Relaxed point defects in Ga2Te3 (Cc)

Each is one defect in a periodic cell, named by the atoms that it adds and removes. Nearby atoms may have rearranged, and its site needn't be the most stable one. Unless it was free, the lattice is the bulk crystal's, which may come from another functional.

One Te vacancy (Ga20Te29, charge +2), loosely relaxed in r2SCAN+rVV10:
49
Lattice="-9.5476 0 6.8385 -8.5289 -6.317 -6.8104 8.5289 -6.317 6.8104" pbc="T T T"
Te -8.18 -5.32 -4.144
Ga -9.758 -7.379 -3.406
Te -5.926 -5.147 -0.924
Te -6.025 -9.246 -0.789
Te -2.322 -2.984 -0.758
Te -9.388 -7.304 -0.735
Te -2.068 -7.313 -0.726
Ga -3.478 -9.461 -0.075
Ga -3.527 -5.23 0.022
Ga -11.25 -5.766 0.248
Ga -6.327 -2.979 0.324
Te -7.162 -7.36 2.386
Te -3.599 -1.079 2.449
Te -14.388 -7.38 2.503
Te -3.618 -9.637 2.583
Te 0.066 -3.269 2.645
Te -10.76 -9.693 2.741
Te 0.031 -7.238 2.658
Te -10.545 -5.402 2.704
Te -3.25 -5.35 2.675
Ga -1.05 -9.466 2.806
Te -7.107 -3.326 2.759
Ga -8.214 -9.45 3.449
Ga 2.496 -7.471 3.365
Ga -4.812 -7.367 3.391
Ga -11.81 -3.155 3.431
Ga 2.622 -3.219 3.389
Ga -12.034 -7.482 3.5
Ga -4.54 -3.201 3.555
Te -4.677 -11.474 5.674
Te -8.277 -5.192 5.793
Te -1.067 -5.352 5.887
Te 6.167 -5.305 5.889
Te -4.416 -7.314 6.025
Te 2.899 -7.11 5.985
Te -8.301 -9.258 6.11
Te -8.01 -0.922 6.056
Te -4.651 -3.017 6.177
Ga -9.516 -11.512 6.797
Ga -5.924 -5.262 6.811
Ga 1.29 -5.153 6.842
Ga -9.324 -3.086 6.841
Ga -5.759 -9.434 6.858
Ga -2.103 -3.241 6.902
Te -2.146 -7.523 9.014
Te -5.591 -5.386 9.446
Te -5.841 -9.705 9.486
Te 1.617 -5.321 9.472
Ga 0.106 -7.375 10.232

One Te vacancy (Ga20Te29, charge -2), relaxed in r2SCAN+rVV10:
49
Lattice="-9.5476 0 6.8385 -8.5289 -6.317 -6.8104 8.5289 -6.317 6.8104" pbc="T T T"
Te -8.256 -5.346 -4.153
Ga -9.654 -7.448 -3.439
Te -13.137 -5.263 -0.956
Te -5.973 -5.244 -0.91
Te -5.978 -9.338 -0.753
Te -9.318 -7.308 -0.781
Te -2.106 -7.328 -0.719
Te -2.347 -3.058 -0.749
Ga -3.607 -5.269 0.03
Ga -10.757 -5.181 -0.016
Ga -7.02 -3.066 0.001
Ga -0.008 -11.625 0.059
Ga -3.458 -9.488 0.082
Te -3.483 -1.126 2.373
Te -7.182 -7.361 2.482
Te -14.4 -7.271 2.546
Te -3.55 -9.682 2.681
Te -10.762 -9.63 2.7
Te -10.506 -5.367 2.659
Te -3.264 -5.424 2.674
Te 0.141 -3.417 2.668
Te -7.115 -3.288 2.651
Ga -0.727 -8.956 3.096
Ga 1.852 -7.261 3.157
Ga -4.798 -7.497 3.41
Ga -11.882 -3.23 3.424
Ga -4.557 -3.206 3.424
Ga 2.713 -3.177 3.384
Ga -8.222 -9.472 3.494
Ga -12.018 -7.404 3.464
Te 6.176 -5.255 5.834
Te -8.232 -5.298 5.881
Te -0.982 -9.339 5.963
Te 2.791 -7.27 5.957
Te -1.045 -5.312 5.964
Te -4.425 -7.32 6.06
Te -4.64 -3 6.074
Te -8.034 -1.022 6.08
Te -8.268 -9.386 6.176
Ga -2.09 -3.137 6.849
Ga -5.689 -9.507 6.931
Ga 1.362 -5.271 6.861
Ga -5.876 -5.235 6.89
Ga -9.34 -3.202 6.858
Te -2.279 -7.398 9.315
Te -5.885 -9.566 9.533
Te -5.535 -5.305 9.481
Te 1.621 -5.343 9.526
Ga 0.105 -7.415 10.247

One Te vacancy (Ga20Te29, charge -1, atomic moments summing to 0.7 μB), relaxed in r2SCAN+rVV10:
49
Lattice="-9.5476 0 6.8385 -8.5289 -6.317 -6.8104 8.5289 -6.317 6.8104" pbc="T T T"
Te -8.205 -5.336 -4.165
Ga -9.684 -7.402 -3.435
Te -13.167 -5.254 -0.993
Te -5.978 -5.252 -0.931
Te -9.329 -7.294 -0.781
Te -5.958 -9.335 -0.729
Te -2.101 -7.291 -0.747
Te -2.359 -3.019 -0.743
Ga -0.008 -11.601 0.035
Ga -3.408 -9.474 0.049
Ga -10.8 -5.193 -0.038
Ga -3.612 -5.244 0.017
Ga -7.021 -3.106 0.044
Te -3.531 -1.079 2.418
Te -14.375 -7.364 2.501
Te -7.146 -7.388 2.469
Te -10.513 -5.327 2.627
Te -10.781 -9.628 2.693
Te -3.319 -9.555 2.679
Te -3.262 -5.381 2.663
Te 0.109 -3.363 2.669
Te -7.12 -3.305 2.68
Ga -0.563 -9.051 3.261
Ga 1.863 -7.509 3.28
Ga -4.757 -7.465 3.414
Ga -12 -7.384 3.446
Ga -11.86 -3.17 3.431
Ga -4.565 -3.192 3.449
Ga 2.684 -3.215 3.414
Ga -8.227 -9.489 3.476
Te -8.276 -5.277 5.828
Te 6.173 -5.265 5.821
Te 2.755 -7.293 5.942
Te -1.053 -5.293 5.945
Te -0.995 -9.308 6.013
Te -4.424 -7.314 6.067
Te -4.665 -3.015 6.103
Te -8.035 -1.003 6.084
Te -8.282 -9.361 6.153
Ga -2.107 -3.127 6.849
Ga -5.71 -9.498 6.896
Ga -5.927 -5.258 6.852
Ga 1.343 -5.255 6.858
Ga -9.352 -3.183 6.851
Te -2.246 -7.353 9.303
Te -5.876 -9.64 9.515
Te -5.767 -5.466 9.47
Te 1.655 -5.331 9.514
Ga 0.136 -7.408 10.251

One Ga vacancy (Ga19Te30, charge -3), loosely relaxed in r2SCAN+rVV10:
49
Lattice="-9.5476 0 6.8385 -8.5289 -6.317 -6.8104 8.5289 -6.317 6.8104" pbc="T T T"
Te -8.241 -5.368 -4.352
Ga -9.605 -7.334 -3.432
Te -6.004 -5.224 -1.011
Te -13.272 -5.24 -0.897
Te -9.408 -7.29 -0.754
Te -2.338 -3.027 -0.764
Te -6.107 -9.243 -0.718
Te -2.176 -7.304 -0.718
Ga -3.515 -9.541 -0.03
Ga -10.895 -5.236 0.014
Ga -3.645 -5.213 -0.018
Ga -7.079 -3.118 0.019
Te -7.08 -7.385 2.39
Te -3.462 -1.074 2.415
Te -14.334 -7.405 2.455
Te 0.146 -7.4 2.523
Te -3.252 -5.328 2.63
Te 0.124 -3.309 2.625
Te -10.689 -9.646 2.729
Te -3.477 -9.581 2.664
Te -10.495 -5.378 2.662
Te -7.103 -3.337 2.675
Ga -0.875 -9.617 3.404
Ga -4.74 -7.391 3.419
Ga -11.794 -3.185 3.429
Ga -4.553 -3.156 3.435
Ga -11.986 -7.441 3.477
Ga 2.533 -7.396 3.451
Ga 2.655 -3.193 3.458
Ga -8.122 -9.448 3.556
Te 6.09 -5.229 5.843
Te -8.343 -5.357 5.894
Te -1.092 -5.259 5.876
Te -8.347 -9.478 6.111
Te -1.106 -9.341 6.062
Te 2.816 -7.274 6.111
Te -4.428 -7.241 6.052
Te -4.705 -2.997 6.09
Te -8.209 -0.91 6.079
Ga -5.852 -9.373 6.76
Ga -9.262 -3.123 6.774
Ga -5.985 -5.238 6.877
Ga 1.281 -5.209 6.856
Ga -2.156 -3.138 6.884
Te -2.151 -7.447 9.181
Te -5.807 -9.609 9.445
Te 1.637 -5.353 9.479
Te -5.486 -5.335 9.526
Ga 0.166 -7.441 10.333

One interstitial Te atom (Ga20Te31, charge -2), loosely relaxed in r2SCAN+rVV10:
51
Lattice="-9.5476 0 6.8385 -8.5289 -6.317 -6.8104 8.5289 -6.317 6.8104" pbc="T T T"
Te -8.187 -5.316 -4.172
Te -5.288 -7.508 -3.503
Ga -9.644 -7.414 -3.4
Te -2.139 -7.276 -0.869
Te -6.068 -5.295 -0.917
Te -9.332 -7.335 -0.789
Te -2.404 -3 -0.791
Te -6.151 -9.51 -0.732
Ga -3.509 -9.4 -0.168
Ga -3.641 -5.255 -0.084
Ga -0.049 -11.552 0.009
Ga -7.092 -3.141 0.028
Ga -10.901 -5.321 0.223
Te -13.193 -6.369 1.07
Te -7.19 -7.454 2.402
Te 0.157 -7.425 2.387
Te -3.462 -0.992 2.39
Te -3.526 -9.52 2.501
Te -10.784 -9.567 2.63
Te -3.332 -5.356 2.568
Te -0.151 -3.451 2.604
Te -7.048 -3.247 2.699
Te -9.993 -5.098 2.852
Ga -11.867 -7.114 3.234
Ga 2.55 -7.56 3.325
Ga -8.248 -9.576 3.413
Ga -1.004 -9.477 3.437
Ga -4.843 -7.375 3.396
Ga -11.67 -3.2 3.385
Ga -4.512 -3.112 3.372
Ga 2.349 -3.514 3.454
Te -4.613 -11.204 5.161
Te -1.155 -5.34 5.766
Te 6.129 -5.258 5.804
Te -8.267 -5.301 5.915
Te 2.787 -7.364 6.005
Te -4.474 -7.284 6.034
Te -4.657 -3.028 6.03
Te -1.115 -9.37 6.097
Te -8.364 -9.325 6.054
Te -8.058 -0.991 6.153
Ga -5.769 -9.501 6.683
Ga 1.176 -5.418 6.827
Ga -5.903 -5.229 6.843
Ga -9.409 -3.181 6.837
Ga -2.094 -3.182 6.799
Te -2.232 -7.267 9.344
Te -5.711 -9.758 9.374
Te 1.606 -5.43 9.433
Te -5.579 -5.398 9.488
Ga 0.127 -7.416 10.316

One interstitial Te atom (Ga20Te31, charge -1, atomic moments summing to 0.6 μB), loosely relaxed in r2SCAN+rVV10:
51
Lattice="-9.5476 0 6.8385 -8.5289 -6.317 -6.8104 8.5289 -6.317 6.8104" pbc="T T T"
Te -8.177 -5.337 -4.187
Te -5.111 -7.497 -3.397
Ga -9.674 -7.396 -3.41
Te -6.037 -5.257 -0.892
Te -9.366 -7.32 -0.784
Te -2.068 -7.264 -0.802
Te -2.417 -2.978 -0.778
Te -6.112 -9.47 -0.729
Ga -3.47 -9.388 -0.137
Ga -3.609 -5.249 -0.053
Ga -0.045 -11.558 -0.006
Ga -7.066 -3.098 0.027
Ga -10.915 -5.304 0.176
Te -13.41 -6.429 1.072
Te -7.174 -7.433 2.373
Te 0.153 -7.412 2.387
Te -3.5 -1.019 2.385
Te -3.503 -9.546 2.53
Te -10.81 -9.568 2.631
Te -3.301 -5.351 2.594
Te -0.102 -3.404 2.603
Te -7.1 -3.259 2.681
Te -10.118 -5.133 2.813
Ga 2.538 -7.538 3.333
Ga -11.874 -7.167 3.274
Ga -8.265 -9.528 3.402
Ga -0.965 -9.475 3.44
Ga -4.821 -7.381 3.372
Ga 2.401 -3.509 3.448
Ga -11.751 -3.184 3.402
Ga -4.553 -3.142 3.367
Te -4.498 -11.292 5.249
Te -1.116 -5.333 5.8
Te 6.133 -5.246 5.796
Te -8.311 -5.301 5.877
Te -4.454 -7.296 6.01
Te 2.819 -7.325 6.013
Te -4.675 -3.074 6.017
Te -1.074 -9.351 6.085
Te -8.316 -9.347 6.054
Te -8.089 -1 6.091
Ga -5.727 -9.512 6.699
Ga 1.222 -5.378 6.838
Ga -5.937 -5.272 6.805
Ga -9.423 -3.174 6.819
Ga -2.113 -3.183 6.795
Te -2.269 -7.307 9.268
Te -5.768 -9.772 9.383
Te -5.571 -5.4 9.452
Te 1.568 -5.398 9.464
Ga 0.077 -7.416 10.266

One interstitial Ga atom (Ga21Te30, charge +3), loosely relaxed in r2SCAN+rVV10:
51
Lattice="-9.5476 0 6.8385 -8.5289 -6.317 -6.8104 8.5289 -6.317 6.8104" pbc="T T T"
Te -8.146 -5.339 -4.118
Ga -9.659 -7.408 -3.4
Te -13.119 -5.274 -1.021
Te -5.954 -5.319 -0.877
Te -9.245 -7.319 -0.756
Te -5.963 -9.34 -0.7
Te -2.069 -7.321 -0.683
Te -2.335 -3.021 -0.71
Ga -7.024 -3.162 0.006
Ga -0.023 -11.451 0.098
Ga -3.413 -9.491 0.051
Ga -10.697 -5.285 0.063
Ga -3.578 -5.249 0.052
Ga -14.258 -7.328 0.162
Te -7.122 -7.399 2.425
Te 0.125 -7.37 2.449
Te -3.49 -0.98 2.431
Te -10.736 -9.686 2.73
Te -3.487 -9.595 2.713
Te -10.445 -5.354 2.688
Te -3.235 -5.322 2.703
Te -7.113 -3.362 2.662
Te 0.092 -3.365 2.717
Te -14.385 -7.318 2.769
Ga -4.566 -3.119 3.295
Ga -4.769 -7.379 3.434
Ga 2.472 -7.439 3.447
Ga -8.157 -9.508 3.461
Ga -0.94 -9.472 3.457
Ga -11.845 -7.433 3.52
Ga 2.618 -3.326 3.484
Ga -11.764 -3.178 3.477
Te -8.267 -5.305 5.799
Te -1.03 -5.302 5.872
Te 6.183 -5.285 5.868
Te -8.218 -1.012 6.015
Te -8.264 -9.311 6.113
Te -1.071 -9.321 6.106
Te -4.386 -7.366 6.089
Te 2.857 -7.33 6.077
Te -4.545 -3.204 6.051
Ga 1.341 -5.281 6.827
Ga -5.763 -9.466 6.936
Ga -5.991 -5.41 6.911
Ga -9.378 -3.305 6.928
Ga -1.951 -3.154 6.922
Te -2.208 -7.365 9.284
Te -5.522 -5.39 9.506
Te 1.704 -5.347 9.47
Te -5.793 -9.676 9.56
Ga 0.211 -7.42 10.074

One interstitial Ga atom (Ga21Te30, charge +1), relaxed in r2SCAN+rVV10:
51
Lattice="-9.5476 0 6.8385 -8.5289 -6.317 -6.8104 8.5289 -6.317 6.8104" pbc="T T T"
Te -8.166 -5.324 -4.051
Ga -9.7 -7.396 -3.416
Te -5.884 -5.294 -1.064
Te -13.214 -5.244 -1.005
Te -5.992 -9.316 -0.763
Te -9.337 -7.286 -0.78
Te -2.069 -7.29 -0.835
Te -2.336 -2.991 -0.754
Ga -6.996 -3.211 -0.052
Ga -3.452 -9.369 0.021
Ga -10.859 -5.235 -0.022
Ga -3.57 -5.243 0.002
Ga 0.103 -11.513 0.127
Te 0.095 -7.398 2.345
Te -14.421 -7.377 2.362
Te -7.052 -7.294 2.392
Te -3.552 -1.08 2.45
Te -10.682 -9.406 2.57
Te -3.16 -5.357 2.629
Te -10.52 -5.31 2.629
Te -7.064 -3.461 2.589
Te 0.097 -3.307 2.647
Te -3.533 -9.608 2.664
Ga -0.981 -9.464 3.431
Ga -8.087 -9.421 3.381
Ga -4.715 -7.354 3.408
Ga 2.444 -7.389 3.362
Ga -12.097 -7.278 3.39
Ga -11.847 -3.181 3.445
Ga -4.537 -3.242 3.409
Ga 2.651 -3.176 3.399
Te -8.281 -5.256 5.835
Te -1.08 -5.29 5.836
Te -8.28 -9.288 6.043
Te 2.786 -7.309 6.001
Te -4.704 -2.993 6.047
Te -8.048 -0.963 6.016
Te -1.038 -9.329 6.082
Te -4.409 -7.264 6.05
Te 6.101 -5.366 6.224
Ga -2.144 -3.136 6.711
Ga -5.716 -9.434 6.814
Ga -5.921 -5.225 6.823
Ga 1.302 -5.246 6.777
Ga -9.328 -3.141 6.838
Te -2.129 -7.472 9.12
Te 1.668 -5.358 9.406
Te -5.847 -9.616 9.46
Te -5.564 -5.342 9.466
Ga 0.289 -7.542 10.148
Ga -1.595 -5.386 10.934

One interstitial Ga atom (Ga21Te30, charge +2, atomic moments summing to 0.6 μB), relaxed in r2SCAN+rVV10:
51
Lattice="-9.5476 0 6.8385 -8.5289 -6.317 -6.8104 8.5289 -6.317 6.8104" pbc="T T T"
Te -8.111 -5.34 -4.139
Ga -9.643 -7.397 -3.415
Te -13.185 -5.255 -0.997
Te -5.91 -5.283 -1.003
Te -9.291 -7.3 -0.768
Te -2.034 -7.266 -0.785
Te -5.981 -9.281 -0.726
Te -2.3 -2.975 -0.748
Ga -3.444 -9.323 0.048
Ga -10.823 -5.252 -0.017
Ga -3.571 -5.217 0.009
Ga -6.995 -3.188 0.003
Te -7.061 -7.352 2.422
Te 0.12 -7.378 2.383
Te -14.338 -7.347 2.356
Te -3.494 -1.048 2.452
Te -10.589 -9.398 2.584
Te -10.445 -5.324 2.633
Te -3.178 -5.334 2.637
Te -7.093 -3.365 2.649
Te -3.496 -9.63 2.668
Te 0.145 -3.311 2.654
Ga -8.02 -9.493 3.448
Ga -0.935 -9.492 3.398
Ga 2.442 -7.501 3.434
Ga -4.699 -7.378 3.403
Ga -12.035 -7.274 3.439
Ga -4.531 -3.191 3.41
Ga -11.796 -3.224 3.461
Ga 2.66 -3.056 3.451
Te -8.25 -5.267 5.849
Te -1.041 -5.332 5.837
Te 2.834 -7.312 6.039
Te -7.988 -0.97 6.035
Te -8.263 -9.283 6.072
Te -1.015 -9.35 6.059
Te -4.365 -7.287 6.052
Te -4.65 -2.969 6.066
Te 6.12 -5.357 6.294
Ga -5.852 -5.22 6.712
Ga -2.089 -3.166 6.685
Ga -5.693 -9.452 6.826
Ga 1.336 -5.24 6.78
Ga -9.291 -3.141 6.843
Ga -9.397 -11.531 6.887
Te -2.077 -7.525 9.053
Te 1.734 -5.363 9.416
Te -5.715 -5.336 9.424
Te -5.79 -9.654 9.474
Ga 0.283 -7.429 10.211
Ga -3.122 -5.417 10.422

Te in place of one Ga atom (Ga19Te31, charge +3), loosely relaxed in r2SCAN+rVV10:
50
Lattice="-9.5476 0 6.8385 -8.5289 -6.317 -6.8104 8.5289 -6.317 6.8104" pbc="T T T"
Te -7.798 -5.549 -4.172
Ga -9.586 -7.411 -3.351
Te -13.204 -5.248 -1.003
Te -6.136 -5.242 -0.908
Te -5.988 -9.293 -0.758
Te -2.264 -7.236 -0.83
Te -2.416 -2.954 -0.765
Te -9.364 -7.221 -0.697
Ga -3.442 -9.438 0.008
Ga -3.738 -5.167 -0.007
Ga -10.916 -5.214 0.113
Ga 0.083 -3.164 0.124
Ga -7.112 -3.1 0.103
Te 0.344 -7.11 1.821
Te -7.08 -7.463 2.321
Te -14.52 -7.44 2.27
Te -3.392 -0.985 2.391
Te -3.212 -5.307 2.608
Te -10.8 -9.633 2.692
Te -3.643 -9.544 2.682
Te -10.524 -5.437 2.73
Te -6.988 -3.368 2.739
Te 0.057 -3.394 2.76
Ga 2.531 -7.281 3.259
Ga -8.212 -9.535 3.389
Ga -12.153 -7.406 3.391
Ga -4.807 -7.222 3.446
Ga -11.824 -3.269 3.449
Ga 2.641 -3.244 3.429
Ga -4.425 -3.09 3.435
Te -0.902 -9.579 3.468
Te 2.677 -7.288 5.94
Te -1.11 -5.221 5.853
Te -8.323 -9.412 6.016
Te 6.149 -5.319 6.035
Te -8.081 -1.109 6.002
Te -4.472 -7.275 6.058
Te -4.697 -2.953 6.079
Te -8.343 -5.482 6.356
Te -1.251 -9.082 6.514
Ga -9.484 -11.647 6.841
Ga -5.78 -9.475 6.798
Ga 1.27 -5.204 6.784
Ga -2.154 -3.098 6.863
Ga -5.792 -5.185 6.969
Te -2.067 -7.607 8.985
Te 1.666 -5.368 9.413
Te -5.837 -9.578 9.458
Te -5.358 -5.302 9.568
Ga 0.266 -7.48 10.173

Te in place of one Ga atom (Ga19Te31, charge +1), relaxed in r2SCAN+rVV10:
50
Lattice="-9.5476 0 6.8385 -8.5289 -6.317 -6.8104 8.5289 -6.317 6.8104" pbc="T T T"
Te -7.783 -5.684 -4.201
Ga -9.574 -7.473 -3.393
Te -13.25 -5.247 -0.895
Te -6.068 -5.23 -0.94
Te -6.022 -9.282 -0.775
Te -2.38 -2.966 -0.79
Te -9.355 -7.251 -0.73
Te -2.168 -7.28 -0.709
Ga -3.674 -5.194 -0.03
Ga 0.042 -11.604 0.06
Ga -3.523 -9.42 0.108
Ga -10.882 -5.214 0.066
Ga -7.062 -3.091 0.071
Te -14.314 -7.453 2.368
Te -7.289 -7.324 2.423
Te -3.384 -1.044 2.372
Te 0.227 -7.045 2.493
Te -3.291 -5.362 2.605
Te 0.142 -3.416 2.635
Te -10.747 -9.725 2.728
Te -3.909 -9.622 2.722
Te -10.515 -5.446 2.703
Te -7.026 -3.319 2.701
Te -0.896 -9.551 3.168
Ga -4.934 -7.302 3.392
Ga -11.82 -3.289 3.425
Ga 2.693 -3.219 3.403
Ga -4.457 -3.124 3.44
Ga -8.222 -9.471 3.467
Ga -12.012 -7.506 3.483
Ga 2.58 -7.335 3.457
Te -1.079 -5.212 5.828
Te -8.288 -5.306 5.883
Te -4.497 -7.239 6.013
Te 6.145 -5.24 6.028
Te -8.102 -1.023 5.964
Te -8.334 -9.332 6.127
Te 2.812 -7.259 6.106
Te -4.659 -2.962 6.078
Te -1.171 -9.135 6.289
Ga -5.776 -9.409 6.839
Ga 1.286 -5.188 6.805
Ga -9.373 -3.184 6.822
Ga -5.926 -5.176 6.861
Ga -2.127 -3.117 6.889
Te -2.091 -7.663 8.902
Te -5.851 -9.605 9.491
Te -5.444 -5.333 9.49
Te 1.637 -5.316 9.453
Ga 0.202 -7.439 10.15

Te in place of one Ga atom (Ga19Te31, charge +2, atomic moments summing to 0.6 μB), loosely relaxed in r2SCAN+rVV10:
50
Lattice="-9.5476 0 6.8385 -8.5289 -6.317 -6.8104 8.5289 -6.317 6.8104" pbc="T T T"
Te -7.727 -5.585 -4.187
Ga -9.56 -7.396 -3.385
Te -13.21 -5.262 -0.953
Te -6.098 -5.238 -0.922
Te -6.015 -9.277 -0.759
Te -2.235 -7.256 -0.798
Te -2.401 -2.953 -0.767
Te -9.366 -7.228 -0.723
Ga -3.701 -5.174 -0.021
Ga -3.494 -9.418 0.065
Ga -10.89 -5.207 0.103
Ga 0.109 -3.173 0.095
Ga -7.08 -3.1 0.086
Te 0.303 -7.237 1.96
Te -14.401 -7.473 2.296
Te -7.257 -7.34 2.376
Te -3.381 -0.966 2.386
Te -3.248 -5.315 2.602
Te -10.776 -9.679 2.688
Te -3.837 -9.508 2.684
Te -10.506 -5.425 2.734
Te 0.082 -3.382 2.732
Te -6.991 -3.322 2.725
Ga 2.526 -7.318 3.316
Te -0.883 -9.661 3.437
Ga -8.208 -9.507 3.384
Ga -12.07 -7.452 3.413
Ga -4.919 -7.21 3.387
Ga -11.815 -3.261 3.443
Ga 2.661 -3.23 3.429
Ga -4.421 -3.078 3.419
Te -1.097 -5.232 5.849
Te -8.311 -9.407 6.019
Te -4.492 -7.261 6.01
Te 2.725 -7.279 5.985
Te 6.151 -5.268 6.045
Te -8.079 -1.092 5.992
Te -4.69 -2.96 6.062
Te -1.195 -9.11 6.409
Te -8.361 -5.497 6.369
Ga -5.768 -9.454 6.803
Ga 1.279 -5.198 6.787
Ga -9.485 -11.635 6.871
Ga -2.145 -3.108 6.855
Ga -5.819 -5.191 6.958
Te -2.09 -7.604 8.975
Te 1.668 -5.347 9.419
Te -5.828 -9.59 9.461
Te -5.393 -5.32 9.569
Ga 0.23 -7.446 10.162

Ga in place of one Te atom (Ga21Te29, charge +1), relaxed in r2SCAN+rVV10:
50
Lattice="-9.5476 0 6.8385 -8.5289 -6.317 -6.8104 8.5289 -6.317 6.8104" pbc="T T T"
Te -8.203 -5.322 -4.162
Ga -9.728 -7.367 -3.373
Te -13.188 -5.314 -0.954
Te -6.034 -5.292 -0.938
Te -2.218 -7.312 -0.815
Te -6.015 -9.304 -0.74
Te -9.391 -7.293 -0.747
Te -2.378 -3.042 -0.73
Ga -10.798 -5.136 -0.07
Ga -7.069 -3.113 -0.077
Ga -0.038 -11.722 0.049
Ga -3.484 -9.501 -0.006
Ga -3.669 -5.253 0.016
Ga 0.101 -3.25 0.146
Ga 0.625 -7.574 1.769
Te -14.414 -7.31 2.424
Te -3.538 -1.077 2.403
Te -7.149 -7.268 2.48
Te -3.54 -9.652 2.63
Te -3.225 -5.397 2.643
Te -10.448 -5.313 2.611
Te -7.123 -3.254 2.612
Te -10.767 -9.56 2.723
Te 0.096 -3.325 2.78
Ga -0.936 -9.257 3.023
Ga 2.591 -7.291 3.252
Ga -8.227 -9.362 3.448
Ga -4.773 -7.424 3.406
Ga -12.035 -7.316 3.36
Ga -4.564 -3.209 3.397
Ga 2.692 -3.141 3.421
Ga -11.73 -3.17 3.452
Te -1.019 -9.242 5.813
Te 6.151 -5.304 5.843
Te 2.752 -7.254 5.949
Te -1.126 -5.29 5.984
Te -4.774 -3.054 6.049
Te -4.43 -7.354 6.064
Te -8.077 -1.138 6.064
Te -8.258 -9.44 6.254
Te -8.457 -5.651 6.446
Ga -5.661 -9.542 6.929
Ga -5.879 -5.308 6.932
Ga 1.277 -5.205 6.871
Ga -2.2 -3.129 6.866
Te -2.203 -7.391 9.18
Te 1.626 -5.265 9.548
Te -5.377 -5.24 9.524
Te -5.755 -9.641 9.571
Ga 0.131 -7.374 10.216

Ga in place of one Te atom (Ga21Te29, charge +3), relaxed in r2SCAN+rVV10:
50
Lattice="-9.5476 0 6.8385 -8.5289 -6.317 -6.8104 8.5289 -6.317 6.8104" pbc="T T T"
Te -8.186 -5.343 -4.169
Ga -9.734 -7.376 -3.331
Te -13.177 -5.274 -0.994
Te -6.008 -5.252 -1.02
Te -2.198 -7.324 -0.759
Te -6.016 -9.277 -0.724
Te -9.347 -7.288 -0.707
Te -2.382 -3.01 -0.721
Ga -0.052 -11.758 0.049
Ga -3.498 -9.536 0.029
Ga -10.8 -5.173 -0.025
Ga -3.663 -5.25 0.021
Ga -7.062 -3.129 -0.039
Ga 0.1 -3.26 0.145
Ga 0.562 -7.56 1.64
Te -14.386 -7.292 2.445
Te -3.532 -1.055 2.416
Te -7.192 -7.288 2.522
Te -3.235 -5.397 2.633
Te -10.455 -5.301 2.636
Te -7.109 -3.29 2.624
Te -10.816 -9.597 2.732
Te -3.515 -9.648 2.673
Te 0.098 -3.32 2.793
Ga -0.911 -9.329 3.107
Ga 2.553 -7.318 3.273
Ga -4.797 -7.427 3.421
Ga -12.019 -7.325 3.409
Ga -4.55 -3.201 3.394
Ga 2.697 -3.129 3.435
Ga -8.247 -9.422 3.452
Ga -11.713 -3.136 3.467
Te -1.016 -9.234 5.84
Te 6.157 -5.285 5.763
Te 2.742 -7.234 5.937
Te -1.119 -5.269 5.924
Te -4.763 -3.008 6.039
Te -4.412 -7.327 6.064
Te -8.057 -1.144 6.076
Te -8.285 -9.466 6.23
Te -8.447 -5.63 6.354
Ga -5.681 -9.515 6.919
Ga -5.88 -5.274 6.873
Ga 1.275 -5.195 6.876
Ga -2.211 -3.134 6.871
Te -2.171 -7.369 9.16
Te -5.442 -5.252 9.477
Te 1.642 -5.282 9.53
Te -5.753 -9.628 9.555
Ga 0.155 -7.408 10.225

Ga in place of one Te atom (Ga21Te29, charge -1), relaxed in r2SCAN+rVV10:
50
Lattice="-9.5476 0 6.8385 -8.5289 -6.317 -6.8104 8.5289 -6.317 6.8104" pbc="T T T"
Te -8.252 -5.176 -4.047
Ga -9.648 -7.316 -3.394
Te -6.006 -5.215 -0.907
Te -2.322 -2.968 -0.863
Te -6.013 -9.291 -0.757
Te -2.156 -7.303 -0.77
Te -13.315 -5.345 -0.843
Te -9.428 -7.257 -0.745
Ga -3.616 -5.188 -0.058
Ga -10.906 -5.102 0.038
Ga -0.049 -11.476 0.129
Ga -3.482 -9.426 0.086
Ga -7.135 -3.079 0.074
Te -14.4 -7.408 2.422
Te -7.188 -7.385 2.391
Te 0.129 -7.358 2.379
Te -3.455 -1.086 2.36
Te -3.236 -5.359 2.599
Te 0.094 -3.255 2.637
Te -10.734 -9.735 2.689
Te -3.52 -9.588 2.718
Te -10.523 -5.507 2.679
Te -6.998 -3.341 2.736
Ga -4.814 -7.388 3.332
Ga -11.751 -3.275 3.316
Ga -8.182 -9.515 3.444
Ga -12.052 -7.501 3.43
Ga 2.451 -7.389 3.424
Ga -4.472 -3.171 3.448
Ga 2.654 -3.209 3.407
Ga -1.05 -9.2 3.831
Te -1.007 -5.289 5.805
Te -8.285 -5.264 5.882
Te 6.131 -5.23 5.927
Te -4.479 -7.312 5.982
Te -8.167 -0.922 5.987
Te -8.333 -9.289 6.089
Te 2.852 -7.296 6.056
Te -4.617 -3.025 6.092
Ga -0.97 -9.502 6.35
Ga -5.788 -9.477 6.823
Ga -5.914 -5.232 6.837
Ga 1.36 -5.243 6.799
Ga -9.348 -3.129 6.825
Ga -2.076 -3.181 6.851
Te -1.974 -7.751 8.679
Te 1.691 -5.358 9.447
Te -5.816 -9.608 9.48
Te -5.539 -5.373 9.475
Ga 0.204 -7.454 10.129
